Relaxed structures: amorphous Si75P11Mg8K6 oxide

A learned potential made each cell by melting and quenching, and DFT then relaxed it at 0 K.

A cell of the glass, with its volume free (K2Mg3O66P4Si26), relaxed in r2SCAN+rVV10:
101
Lattice="11.628 0 0 0 11.628 0 0 0 11.628" pbc="T T T"
O 2.07 5.376 0.06
O 8.177 6.191 0.183
Si 0.005 0.019 0.297
O 11.087 10.118 0.256
O 6.007 11.198 0.468
O 1.603 11.52 0.586
O 1.231 2.922 0.77
O 7.689 3.65 0.834
O 3.697 10.049 0.897
O 4.819 1.803 1.033
Si 0.025 8.754 0.972
O 11.1 1.054 1.444
Si 2.302 10.483 1.622
Si 5.857 0.683 1.663
O 1.354 9.192 1.822
Si 0.185 2.448 1.887
O 10.485 8.125 1.882
O 10.708 3.624 2.035
O 7.186 1.468 2.097
Si 7.268 3.116 2.307
O 8.042 8.571 2.374
O 5.959 3.807 2.839
K 5.751 7.67 2.831
P 9.42 8.887 2.833
O 9.861 10.288 3.016
O 2.627 11.189 3.012
O 5.22 11.618 2.962
O 0.944 2.307 3.311
O 8.513 3.209 3.367
Si 9.911 4.013 3.39
O 9.642 5.59 3.407
Si 3.846 0.275 3.821
O 3.618 1.802 4.109
Mg 4.862 3.16 4.201
O 9.671 8.094 4.219
K 8.84 0.536 4.341
Si 9.202 6.598 4.585
O 10.784 3.537 4.683
Si 0.678 2.928 4.788
O 7.588 6.461 4.792
O 1.727 4.102 5.183
O 4.064 11.042 5.181
O 6.274 3.074 5.686
O 5.339 7.584 5.651
O 0.63 1.751 5.889
O 4.196 4.274 5.914
O 9.949 6.134 5.94
O 1.492 10.729 6.006
Si 6.645 6.838 6.069
O 2.684 6.493 6.186
Si 2.637 4.937 6.252
Si 3.09 10.885 6.453
P 5.597 4.034 6.587
O 8.845 11.285 6.717
Si 1.139 0.518 6.789
O 6.268 5.37 6.84
Mg 3.903 7.792 6.96
O 7.596 7.56 7.139
O 2.72 0.679 7.265
Si 10.034 5.527 7.413
O 3.791 9.783 7.379
O 8.966 4.309 7.618
O 11.488 4.93 7.726
O 2.363 4.381 7.762
O 0.1 0.264 7.981
O 5.342 3.425 8.021
P 8.612 10.62 8.011
O 9.353 9.219 8.132
O 5.529 0.895 8.167
Si 8.564 7.827 8.39
O 7.198 10.346 8.444
Mg 5.325 10.53 8.371
O 9.692 6.674 8.498
O 7.53 2.376 8.628
P 6.016 2.163 8.726
O 10.154 2.217 8.674
Si 1.142 4.892 8.691
O 4.659 7.44 8.724
Si 8.937 3.233 8.815
Si 10.661 0.74 9.074
O 9.345 11.413 9.177
O 1.387 6.349 9.369
O 7.689 7.802 9.74
O 0.968 3.819 9.901
O 5.659 2.368 10.211
O 6.734 5.182 10.243
Si 4.512 7.959 10.192
O 4.811 9.638 10.183
O 9.019 3.917 10.276
O 11.361 0.738 10.515
O 3.976 0.408 10.653
Si 7.026 6.75 10.752
O 3.282 3.088 10.893
Si 1.75 6.786 10.897
O 3.068 7.724 10.901
Si 4.343 1.929 11.127
Si 1.872 3.816 11.249
Si 7.949 4.645 11.257
O 5.639 7.407 11.279
Si 4.616 10.715 11.388
O 0.524 7.612 11.552

A cell of the glass, with its volume free (K2Mg3O66P4Si26), relaxed in r2SCAN+rVV10:
101
Lattice="11.1309 0 0 0 11.1309 0 0 0 11.1309" pbc="T T T"
Si 2.556 9.337 0.189
Si 0.917 2.385 0.361
O 7.833 7.713 0.471
O 9.854 10.07 0.51
O 3.379 5.784 0.606
Si 3.599 1.078 0.741
O 2.601 2.366 0.72
O 10.864 1.386 0.948
O 3.217 10.639 0.87
K 10.508 7.543 1.201
O 2.329 8.095 1.193
O 0.718 3.628 1.453
Si 10.284 0.049 1.604
Si 2.643 6.588 1.834
O 4.614 1.463 1.975
Si 7.385 7.685 2.048
O 1.196 5.963 2.315
O 5.794 7.781 2.252
O 8.97 0.332 2.518
O 0.291 10.494 2.535
O 8.092 6.353 2.699
O 8.264 8.9 2.657
O 6.432 10.707 2.7
O 2.15 1.263 2.89
Si 0.84 4.375 2.856
Mg 3.247 2.791 2.987
O 3.671 6.582 3.092
Si 5.501 0.793 3.17
Si 7.958 10.388 3.165
Si 1.129 0.303 3.584
O 6.506 1.939 3.647
O 10.641 3.798 3.717
Si 4.873 7.559 3.731
O 4.246 9.114 3.654
O 2.109 4.124 3.799
O 7.057 4.383 4.098
Si 7.506 5.907 4.157
O 4.513 3.487 4.307
O 4.453 0.425 4.36
O 0.046 1.177 4.429
O 6.269 6.885 4.439
O 1.972 10.415 4.525
Si 6.06 3.221 4.563
Si 3.56 10.201 4.63
Si 10.482 2.578 4.817
O 8.102 10.371 4.777
O 10.233 7.903 5.006
O 8.938 2.149 5.201
Mg 3.381 4.882 5.318
O 8.637 5.962 5.345
O 4.215 7.398 5.417
P 9.935 6.725 5.807
O 11.062 5.661 5.858
O 6.475 2.687 6.058
O 0.008 3.05 6.219
O 6.189 9.152 6.156
O 3.754 9.845 6.204
Si 7.541 10.009 6.226
Si 7.87 1.951 6.379
Si 4.694 8.545 6.424
O 4.891 4.927 6.556
Si 0.558 4.459 6.818
O 2.123 4.495 6.793
O 7.397 0.412 6.897
K 2.751 1.62 6.959
O 8.479 9.207 7.246
O 9.673 6.941 7.346
O 8.443 2.584 7.755
Si 5.068 4.549 8.043
O 4.621 8.118 8.021
O 10.891 4.606 8.253
Si 8.884 8.013 8.261
O 1.754 10.756 8.279
O 4.615 2.991 8.546
O 6.688 4.539 8.525
O 5.08 10.477 8.729
Mg 6.732 0.372 8.899
Si 7.768 3.427 8.949
O 7.644 7.225 8.97
O 4.251 5.448 9.171
P 4.753 9.107 9.209
O 10.603 11.1 9.348
O 9.787 8.627 9.447
P 1.018 11.007 9.52
O 6.808 2.275 9.739
O 9.014 3.989 9.817
P 10.551 4.452 9.759
O 8.022 10.592 9.808
Si 5.183 2.603 10.019
O 3.475 8.897 10.031
Si 9.482 10.118 10.066
O 0.252 3.222 10.182
O 5.853 8.629 10.164
O 1.478 1.13 10.262
Si 6.863 7.358 10.377
O 10.704 5.686 10.529
O 4.579 1.22 10.558
O 1.178 9.802 10.586
Si 4.577 5.342 10.752
O 5.971 6.147 10.926
O 4.983 3.79 11.087

A cell of the glass, with its volume free (K2Mg2O65P4Si26), relaxed in r2SCAN+rVV10:
99
Lattice="11.5746 0 0 0 11.5746 0 0 0 11.5746" pbc="T T T"
O 9.32 10.916 0.072
O 10.675 1.436 0.179
Si 11.476 5.135 0.163
O 7.584 8.743 0.154
Si 0.709 1.173 0.394
O 9.868 5.135 0.433
O 0.441 6.642 0.404
O 0.92 11.173 0.46
Si 4.447 2.175 0.885
Si 11.08 7.861 0.902
Si 1.666 9.852 0.96
O 6.038 2.018 1.193
O 0.528 4.181 1.319
K 5.012 8.298 1.292
O 3.744 0.802 1.408
O 0.541 8.887 1.579
O 3.872 3.44 1.75
O 1.167 1.801 1.813
O 7.695 5.735 1.777
Si 9.303 5.804 1.793
O 9.96 7.288 1.936
O 2.722 10.102 2.168
O 8.183 2.894 2.506
Si 0.538 3.108 2.548
Si 6.761 2.17 2.645
O 5.259 5.532 2.614
Si 3.74 11.277 2.58
O 5.22 10.572 2.705
O 10.683 2.581 3.117
Si 4.583 4.111 3.054
O 9.759 4.965 3.106
Si 6.744 5.995 3.057
O 6.785 7.601 3.23
O 6.975 0.781 3.431
O 5.736 3.072 3.538
Si 9.367 3.425 3.475
O 1.28 3.654 3.867
Si 6.317 10.959 3.878
O 3.344 0.344 4.008
O 7.496 9.892 4.073
O 3.636 4.441 4.286
O 7.184 5.302 4.438
Si 7.514 8.331 4.49
O 9.031 7.853 4.795
O 8.874 3.407 5.019
Si 2.246 4.192 5.058
O 5.441 10.979 5.237
Si 3.952 0.018 5.494
Si 7.984 4.605 5.685
O 1.74 5.562 5.723
O 6.603 7.89 5.735
O 11.244 7.078 6.023
Si 9.644 7.158 6.148
O 2.399 3.043 6.221
O 4.206 1.368 6.282
O 8.964 5.702 6.344
O 2.955 10.571 6.262
O 2.084 8.041 6.575
O 6.93 3.973 6.729
Si 1.12 6.737 6.653
O 4.446 4.235 6.982
O 4.631 8.828 7.031
Si 3.077 9.19 7.142
Si 3.845 2.655 7.212
Si 6.195 8.483 7.19
O 7.216 9.83 7.311
O 11.312 0.937 7.41
O 9.288 8.087 7.424
Mg 1.025 2.285 7.459
O 9.807 10.602 7.531
O 8.767 1.305 7.808
P 5.794 4.032 7.837
Si 8.69 9.487 7.922
P 9.995 0.528 7.988
O 0.286 3.928 7.952
O 5.358 2.541 8.143
O 0.929 6.291 8.227
O 2.836 2.001 8.434
O 6.531 7.608 8.441
O 2.714 9.444 8.692
P 1.045 4.837 8.89
O 6.109 4.881 8.964
K 6.557 0.541 9.122
O 2.438 4.533 9.25
O 8.484 9.55 9.538
O 10.315 0.327 9.593
Si 2.968 1.54 10.007
O 3.345 11.548 10.049
Mg 6.541 8.451 10.097
Si 3.438 9.911 10.069
O 0.133 4.826 10.189
O 4.941 9.464 10.31
O 1.508 1.779 10.695
O 8.333 1.497 10.785
P 9.553 0.717 10.928
O 4.104 2.306 10.889
Si 8.899 9.394 11.131
O 10.283 8.557 11.252
O 2.517 9.282 11.288

A cell of the glass, with its volume free (K2Mg3O66P4Si26), relaxed in r2SCAN+rVV10:
101
Lattice="11.4895 0 0 0 11.4895 0 0 0 11.4895" pbc="T T T"
O 7.852 1.304 0.097
Si 10.814 4.223 0.192
O 0.799 3.6 0.318
Si 2.224 9.579 0.281
O 0.75 10.308 0.312
O 1.885 7.993 0.468
Si 6.353 1.046 0.559
O 5.514 2.436 0.627
Si 1.45 2.23 0.849
O 2.967 2.492 1.233
Si 4.685 5.878 1.203
O 3.349 10.092 1.244
O 6.199 6.389 1.278
Si 6.993 7.86 1.366
Mg 5.235 10.087 1.38
O 8.54 7.69 1.49
O 10.535 5.029 1.557
Si 4.421 2.911 1.736
O 1.375 5.87 1.928
Si 2.151 7.287 1.895
O 0.646 1.433 2.025
O 4.554 4.483 1.997
O 3.736 6.932 2.004
O 6.454 0.495 2.13
O 6.206 8.799 2.402
P 0.133 5.259 2.729
O 4.739 2.165 3.136
Mg 9.601 7.577 3.063
O 1.756 8.291 3.106
O 10.825 9.124 3.244
O 0.526 3.983 3.343
O 1.264 10.705 3.305
Si 0.987 0.794 3.463
Si 5.891 1.118 3.53
O 11.061 6.371 3.541
P 0.72 9.272 3.801
O 2.166 1.702 4.215
O 5.324 11.261 4.234
O 8.424 6.739 4.385
K 5.744 7.199 4.377
O 6.893 1.866 4.543
O 11.448 1.078 4.774
O 7.991 4.181 5.088
O 0.893 9.166 5.266
Si 1.155 1.991 5.486
Si 8.681 5.618 5.454
Si 7.191 2.95 5.727
O 3.816 9.731 5.673
Si 5.063 10.837 5.747
O 10.222 5.261 5.884
O 0.717 3.413 6.046
O 5.828 3.55 6.391
O 6.387 10.117 6.367
O 4.484 0.634 6.528
Si 0.06 4.77 6.597
O 3.784 5.165 6.561
O 1.222 5.906 6.679
O 3.148 7.677 6.739
K 10.835 10.534 6.723
O 1.852 1.233 6.769
O 8.005 2.165 6.867
O 7.934 6.124 6.856
P 3.346 9.159 7.044
Si 2.693 6.168 7.23
O 8.481 8.629 7.346
Si 3.328 1.319 7.43
Si 4.691 4.063 7.385
O 2.004 9.779 7.564
Si 7.469 9.884 7.575
O 8.397 11.191 7.679
O 3.716 2.824 7.782
Si 8.508 7.104 7.985
O 4.359 9.546 8.06
Si 7.812 1.2 8.157
O 11.187 4.459 8.181
O 10.032 6.656 8.463
O 6.329 0.964 8.654
O 3.212 0.381 8.784
O 5.132 4.802 8.766
O 2.891 6.127 8.841
P 10.094 5.169 9.05
O 6.668 9.57 8.993
Si 2.13 10.631 8.99
O 8.78 4.541 9.052
O 8.913 1.71 9.228
O 0.604 11.086 9.277
O 7.667 7.188 9.352
Mg 5.201 11.088 9.409
O 5.109 7.385 9.474
Si 4.341 5.967 9.605
Si 6.484 8.15 9.846
O 2.727 9.768 10.193
O 10.786 5.301 10.441
Si 9.192 1.662 10.805
Si 0.3 0.036 10.855
O 1.359 1.246 11.049
O 10.27 0.469 11.058
O 4.166 5.619 11.162
O 5.586 11.341 11.308
O 9.765 3.045 11.395
O 6.513 8.57 11.382

A cell of the glass, with its volume free (K3Mg3O64P3Si26), relaxed in r2SCAN+rVV10:
99
Lattice="11.3816 0 0 0 11.3816 0 0 0 11.3816" pbc="T T T"
O 3.25 6.058 0.015
O 5.945 6.63 0.046
O 5.156 1.236 0.184
Si 9.398 1.631 0.25
O 3.888 3.615 0.296
Si 3.888 9.042 0.312
O 9.538 0.023 0.5
Si 3.752 0.661 0.635
Si 4.566 6.458 0.913
O 10.953 4.522 1.134
O 4.037 10.433 1.051
O 6.41 3.371 1.221
Si 10.648 10.517 1.235
O 0.778 7.792 1.257
O 4.166 7.927 1.486
Si 4.866 3.723 1.602
O 8.813 2.15 1.671
O 4.837 5.337 2.028
O 0.252 0.084 2.092
O 3.08 1.155 2.067
Si 7.709 3.215 2.15
O 8.423 4.649 2.118
O 9.854 6.719 2.062
O 10.165 9.27 2.126
Si 9.953 5.122 2.236
Si 10.94 7.843 2.321
O 4.436 2.947 2.902
Si 3.062 2.103 3.44
Si 0.722 0.033 3.662
O 7.3 2.729 3.67
O 10.516 4.736 3.689
O 0.265 7.645 3.747
K 4.581 10.341 3.831
O 2.306 3.547 3.914
O 1.523 9.98 3.913
O 1.64 1.257 4.024
O 10.708 11.329 4.519
K 5.161 6.47 4.686
Si 1.004 8.679 4.742
O 3.962 1.552 4.834
O 7.142 4.948 4.856
P 7.502 3.538 4.997
O 6.142 8.806 5.093
Si 10.258 4.356 5.232
O 8.7 9.634 5.218
O 9.002 3.299 5.363
Si 1.706 3.778 5.385
O 2.223 7.924 5.491
Si 10.107 10.273 5.586
O 0.151 3.477 5.68
O 1.924 5.335 5.771
O 11.25 9.132 5.793
Si 7.44 8.814 5.967
O 6.729 2.727 6.062
O 10.019 5.668 6.11
P 3.425 1.55 6.296
O 7.977 7.323 6.376
O 2.535 2.83 6.451
Si 2.153 6.7 6.573
O 2.801 0.288 6.717
O 10.016 11.028 7.05
O 4.645 1.866 7.242
O 5.154 4.498 7.232
Si 8.904 6.266 7.182
O 3.593 6.587 7.28
Si 5.827 3.026 7.41
O 7.279 9.629 7.388
O 1.036 7.04 7.669
O 8.173 5.086 7.933
Si 4.456 5.578 8.216
O 9.821 7.224 8.185
O 0.004 9.397 8.392
Si 11.269 7.739 8.545
P 10.422 10.614 8.481
O 6.59 2.796 8.777
K 4.067 10.814 8.788
O 5.505 6.579 8.914
Si 7.526 9.83 8.962
O 11.096 0.371 9.147
Mg 8.467 3.694 9.221
O 3.52 4.713 9.229
O 9.166 10.12 9.207
O 6.665 11.011 9.53
O 7.317 8.366 9.714
O 10.201 4.247 9.935
O 0.279 7.569 10.109
Si 5.973 7.575 10.095
Mg 6.539 1.402 10.246
O 4.878 8.748 10.433
O 8.414 2.051 10.467
Mg 0.812 0.694 10.68
O 1.436 4.062 10.747
Si 2.965 4.579 10.753
O 2.646 0.658 10.851
O 2.466 8.878 10.928
Si 11.218 3.854 11.057
Si 0.942 8.52 11.219
O 0.188 9.992 11.349
O 10.973 2.177 11.38

A cell of the glass, with its volume free (K2Mg3O66P4Si26), relaxed in r2SCAN+rVV10:
101
Lattice="11.3138 0 0 0 11.3138 0 0 0 11.3138" pbc="T T T"
Si 2.51 6.622 0.133
O 3.572 7.788 0.116
Mg 5.966 2.392 0.221
O 7.381 4.123 0.235
K 9.476 2.72 0.482
O 7.933 8.233 0.485
Si 3.921 9.311 0.528
Si 7.038 9.595 0.495
O 5.525 5.731 0.646
O 1.087 7.144 0.748
O 0.853 2.173 0.94
O 5.502 9.321 0.853
O 2.987 5.42 1.112
Si 0.02 6.002 1.157
O 9.827 6.504 1.362
O 10.206 9.06 1.532
O 4.664 3.381 1.616
Si 9.063 7.921 1.605
O 7.761 10.521 1.612
Si 4.44 4.944 1.651
O 6.077 1.195 1.785
O 3.207 9.774 1.906
O 0.614 11.048 1.914
Si 1.038 1.274 2.297
O 0.575 5.287 2.529
Si 7.243 0.421 2.555
Mg 4.392 1.725 2.58
Si 11.203 9.77 2.573
O 2.494 1.414 2.948
O 8.537 1.38 2.908
O 1.03 8.663 3.001
O 4.588 5.575 3.148
O 8.366 7.828 3.057
Si 2.575 9.15 3.235
O 11.142 1.758 3.268
O 3.633 8.025 3.72
Si 9.688 1.963 3.908
P 1.16 5.029 3.944
O 10.33 10.228 3.875
O 6.624 11.114 3.924
O 9.486 3.584 4.014
O 1.709 3.674 4.074
Si 3.827 6.508 4.21
O 2.235 6.069 4.34
O 2.396 10.267 4.368
O 4.836 1.7 4.533
Si 8.396 7.441 4.617
Mg 2.834 2.185 4.81
O 8.644 5.861 4.843
O 11.28 5.376 4.865
Si 5.891 0.622 5.136
Si 9.767 4.744 5.083
O 6.942 7.816 5.213
O 9.648 1.422 5.41
O 9.645 8.163 5.354
Si 10.134 9.71 5.412
O 4.682 6.462 5.588
Si 1.798 10.406 5.86
O 1.843 0.707 6.025
O 7.168 1.239 5.988
O 5.026 10.918 6.04
O 0.291 9.842 6.098
O 8.925 10.449 6.195
Si 5.854 7.348 6.304
Si 8.645 0.716 6.51
O 2.896 2.902 6.64
O 9.806 4.274 6.618
O 2.821 9.638 6.831
O 5.194 8.544 7.105
Si 4.397 9.947 7.168
Si 2.027 1.771 7.31
O 6.719 6.519 7.426
O 0.484 2.189 7.604
K 5.198 2.57 7.788
O 9.434 1.012 7.917
O 7.124 4.098 7.976
Si 9.995 4.634 8.172
O 6.917 0.414 8.319
P 7.328 5.485 8.38
O 2.741 0.948 8.499
O 8.86 5.791 8.54
Si 10.599 1.861 8.626
O 0.121 5.25 8.574
O 4.477 10.559 8.612
O 9.876 3.281 9.059
Si 3.672 0.223 9.735
P 6.747 0.433 9.778
O 6.735 5.913 9.793
O 1.572 3.376 9.937
Si 0.985 4.869 9.898
O 0.034 1.277 9.969
O 2.172 5.97 10.001
O 5.218 0.883 10.208
O 5.293 3.88 10.248
O 7.023 10.296 10.341
O 7.515 1.429 10.613
Si 1.374 1.952 10.724
O 3.361 10.221 10.683
O 2.795 1.226 10.851
P 6.252 4.844 10.889
O 0.012 4.947 11.237
